Relaxed structures from a DFT study of a free-standing 1.06 nm thick (110) film of IrAl (Pm-3m); 5 atomic layers, with 7.9 Cl atoms/nm² adsorbed in an ordered layer on the top face

They can include metastable forms, forms that only their symmetry keeps from distorting, and reference structures, such as a clean host or a free molecule. Many lattices were held, and may come from another functional.

A film (5 Al, 1 Cl and 5 Ir atoms), relaxed in PBEsol:
11
Lattice="2.994 0 0 0 4.2341 0 0 0 23.5" pbc="T T F"
Al 1.509 2.125 7.361
Ir 0.011 0.008 7.602
Al 1.508 0.007 9.587
Ir 0.011 2.124 9.665
Ir 0.008 0.003 11.74
Al 1.505 2.122 11.719
Ir 0.005 2.118 13.811
Al 1.501 0 13.87
Ir 2.993 4.233 15.924
Al 1.497 2.115 16.003
Cl 2.979 4.224 18.263

A film (5 Al, 1 Cl and 5 Ir atoms), relaxed in PBEsol:
11
Lattice="2.994 0 0 0 4.2341 0 0 0 23.5" pbc="T T F"
Al 1.57 2.161 7.383
Ir 0.072 0.044 7.603
Al 1.568 0.054 9.592
Ir 0.07 2.175 9.669
Ir 0.068 0.059 11.727
Al 1.565 2.17 11.748
Al 1.564 0.068 13.843
Ir 0.067 2.182 13.828
Ir 0.068 4.122 15.825
Al 1.568 2.066 16.164
Cl 0.107 1.157 17.936

A film (5 Al, 1 Cl and 5 Ir atoms), relaxed in PBEsol:
11
Lattice="2.994 0 0 0 4.2341 0 0 0 23.5" pbc="T T F"
Al 1.59 2.194 7.384
Ir 0.093 0.078 7.604
Al 1.59 0.074 9.593
Ir 0.093 2.188 9.669
Ir 0.093 0.073 11.727
Al 1.59 2.196 11.749
Al 1.59 0.067 13.843
Ir 0.093 2.188 13.828
Ir 0.093 0.252 15.825
Al 1.59 2.31 16.169
Cl 0.093 3.225 17.939

A film (5 Al, 1 Cl and 5 Ir atoms), relaxed in r2SCAN:
11
Lattice="2.994 0 0 0 4.2341 0 0 0 23.5" pbc="T T F"
Al 1.59 2.201 7.383
Ir 0.093 0.086 7.592
Al 1.59 0.078 9.583
Ir 0.093 2.192 9.666
Ir 0.093 0.077 11.725
Al 1.59 2.2 11.748
Al 1.59 0.072 13.846
Ir 0.093 2.192 13.827
Ir 0.093 0.252 15.829
Al 1.59 2.309 16.177
Cl 0.093 3.188 17.954
